Relaxed crystal structures

BiMgSe2I (C2/m), relaxed in r2SCAN+rVV10:
{"group": "C2/m", "cell": {"a": 13.421, "b": 4.116, "c": 10.133, "beta": 91.46}, "sites": [["Bi", "4i", 0.2901, 0, 0.1899], ["Mg", "2a", 0, 0, 0], ["Mg", "2c", 0, 0, 0.5], ["Se", "4i", 0.0719, 0, 0.756], ["Se", "4i", 0.3629, 0, 0.943], ["I", "4i", 0.3629, 0, 0.5719]]}

BaSbSe2I (P212121), relaxed in r2SCAN+rVV10:
{"group": "P2_12_12_1", "cell": {"a": 9.048, "b": 4.668, "c": 16.203}, "sites": [["Ba", "4a", 0.4049, 0.2343, 0.3986], ["Sb", "4a", 0.1487, 0.3787, 0.2049], ["Se", "4a", 0.0348, 0.2826, 0.3512], ["Se", "4a", 0.3491, 0.7328, 0.2562], ["I", "4a", 0.3256, 0.2459, 0.0194]]}

BaSbSe2I (Pnma), relaxed in r2SCAN+rVV10:
{"group": "Pnma", "cell": {"a": 9.082, "b": 4.368, "c": 16.741}, "sites": [["Ba", "4c", 0.4029, 0.25, 0.6459], ["Sb", "4c", 0.1553, 0.25, 0.455], ["Se", "4c", 0.0399, 0.25, 0.597], ["Se", "4c", 0.3463, 0.75, 0.5008], ["I", "4c", 0.321, 0.25, 0.2711]]}

BaSbSe2F (P21/m), relaxed in r2SCAN+rVV10:
{"group": "P2_1/m", "cell": {"a": 4.503, "b": 4.208, "c": 13.905, "beta": 96.47}, "sites": [["Ba", "2e", 0.292, 0.25, 0.1094], ["F", "2e", 0.7541, 0.25, 0.0023], ["Sb", "2e", 0.2103, 0.25, 0.6206], ["Se", "2e", 0.411, 0.25, 0.3773], ["Se", "2e", 0.1761, 0.25, 0.7995]]}

CaSbSe2I (C2/m), relaxed in r2SCAN+rVV10:
{"group": "C2/m", "cell": {"a": 13.982, "b": 4.165, "c": 10.663, "beta": 92.01}, "sites": [["Ca", "2a", 0, 0, 0], ["Ca", "2c", 0, 0, 0.5], ["Sb", "4i", 0.2908, 0, 0.1754], ["Se", "4i", 0.089, 0, 0.7581], ["Se", "4i", 0.3534, 0, 0.9475], ["I", "4i", 0.3609, 0, 0.5955]]}

SrSbSe2Br (P212121), relaxed in r2SCAN+rVV10:
{"group": "P2_12_12_1", "cell": {"a": 9.596, "b": 4.254, "c": 14.472}, "sites": [["Sr", "4a", 0.4745, 0.2642, 0.4153], ["Sb", "4a", 0.1663, 0.3157, 0.2221], ["Se", "4a", -0.0055, 0.2671, 0.3642], ["Se", "4a", 0.3515, 0.7585, 0.2796], ["Br", "4a", 0.3037, 0.2685, 0.0257]]}

SrSbS2I (P212121), relaxed in r2SCAN+rVV10:
{"group": "P2_12_12_1", "cell": {"a": 8.802, "b": 4.597, "c": 16.05}, "sites": [["Sr", "4a", 0.3906, 0.1444, 0.3687], ["Sb", "4a", 0.1351, 0.3827, 0.1849], ["S", "4a", 0.0603, 0.2744, 0.3302], ["S", "4a", 0.343, 0.6596, 0.2458], ["I", "4a", 0.4199, 0.1418, 0.0228]]}

CaBiS2I (C2/m), relaxed in r2SCAN+rVV10:
{"group": "C2/m", "cell": {"a": 13.629, "b": 4.117, "c": 10.257, "beta": 93.29}, "sites": [["Ca", "2a", 0, 0, 0], ["Ca", "2c", 0, 0, 0.5], ["Bi", "4i", 0.288, 0, 0.1812], ["S", "4i", 0.0882, 0, 0.7583], ["S", "4i", 0.3545, 0, 0.9499], ["I", "4i", 0.3567, 0, 0.5942]]}

CaSbS2I (C2/m), relaxed in r2SCAN+rVV10:
{"group": "C2/m", "cell": {"a": 13.618, "b": 4.058, "c": 10.269, "beta": 94.1}, "sites": [["Ca", "2a", 0, 0, 0], ["Ca", "2c", 0, 0, 0.5], ["Sb", "4i", 0.2929, 0, 0.1758], ["S", "4i", 0.0901, 0, 0.7614], ["S", "4i", 0.3526, 0, 0.9546], ["I", "4i", 0.359, 0, 0.5991]]}

SrBiS2Br (Pnma), relaxed in r2SCAN+rVV10:
{"group": "Pnma", "cell": {"a": 11.448, "b": 4.147, "c": 11.696}, "sites": [["Sr", "4c", 0.0254, 0.25, 0.193], ["Bi", "4c", 0.1545, 0.25, 0.5455], ["S", "4c", 0.2916, 0.25, 0.1871], ["S", "4c", 0.4439, 0.25, 0.8774], ["Br", "4c", 0.1176, 0.25, 0.9355]]}

SrSbSe2I (Pnma), relaxed in r2SCAN:
{"group": "Pnma", "cell": {"a": 12.201, "b": 4.288, "c": 12.471}, "sites": [["Sr", "4c", 0.0321, 0.25, 0.1937], ["Sb", "4c", 0.1431, 0.25, 0.5563], ["Se", "4c", 0.3008, 0.25, 0.1873], ["Se", "4c", 0.4422, 0.25, 0.8786], ["I", "4c", 0.1235, 0.25, 0.933]]}

BaBiS2I (P212121), relaxed in r2SCAN:
{"group": "P2_12_12_1", "cell": {"a": 9.016, "b": 4.481, "c": 16.668}, "sites": [["Ba", "4a", 0.3996, 0.2281, 0.3809], ["Bi", "4a", 0.1439, 0.3504, 0.1942], ["S", "4a", 0.0488, 0.277, 0.3403], ["S", "4a", 0.3402, 0.7296, 0.2482], ["I", "4a", 0.3387, 0.2387, 0.0184]]}

CaSbS2Br (Pnma), relaxed in r2SCAN:
{"group": "Pnma", "cell": {"a": 11.226, "b": 4.033, "c": 11.426}, "sites": [["Ca", "4c", 0.0199, 0.25, 0.1925], ["Sb", "4c", 0.1537, 0.25, 0.5532], ["S", "4c", 0.2875, 0.25, 0.1888], ["S", "4c", 0.4503, 0.25, 0.8706], ["Br", "4c", 0.1116, 0.25, 0.9319]]}

CaSbS2Br (Pnma), relaxed in r2SCAN+rVV10:
{"group": "Pnma", "cell": {"a": 11.12, "b": 4.015, "c": 11.293}, "sites": [["Ca", "4c", 0.0214, 0.25, 0.1919], ["Sb", "4c", 0.155, 0.25, 0.5517], ["S", "4c", 0.2875, 0.25, 0.1907], ["S", "4c", 0.4489, 0.25, 0.8714], ["Br", "4c", 0.1128, 0.25, 0.9328]]}

SrSbS2Cl (Pnma), relaxed in r2SCAN:
{"group": "Pnma", "cell": {"a": 11.438, "b": 4.084, "c": 11.504}, "sites": [["Sr", "4c", 0.0209, 0.25, 0.1821], ["Sb", "4c", 0.1498, 0.25, 0.5501], ["S", "4c", 0.2916, 0.25, 0.1842], ["S", "4c", 0.4501, 0.25, 0.8759], ["Cl", "4c", 0.1086, 0.25, 0.936]]}

SrSbS2Cl (Pnma), relaxed in r2SCAN+rVV10:
{"group": "Pnma", "cell": {"a": 11.322, "b": 4.057, "c": 11.395}, "sites": [["Sr", "4c", 0.0215, 0.25, 0.1819], ["Sb", "4c", 0.1516, 0.25, 0.5489], ["S", "4c", 0.2911, 0.25, 0.1863], ["S", "4c", 0.449, 0.25, 0.8768], ["Cl", "4c", 0.1109, 0.25, 0.9362]]}
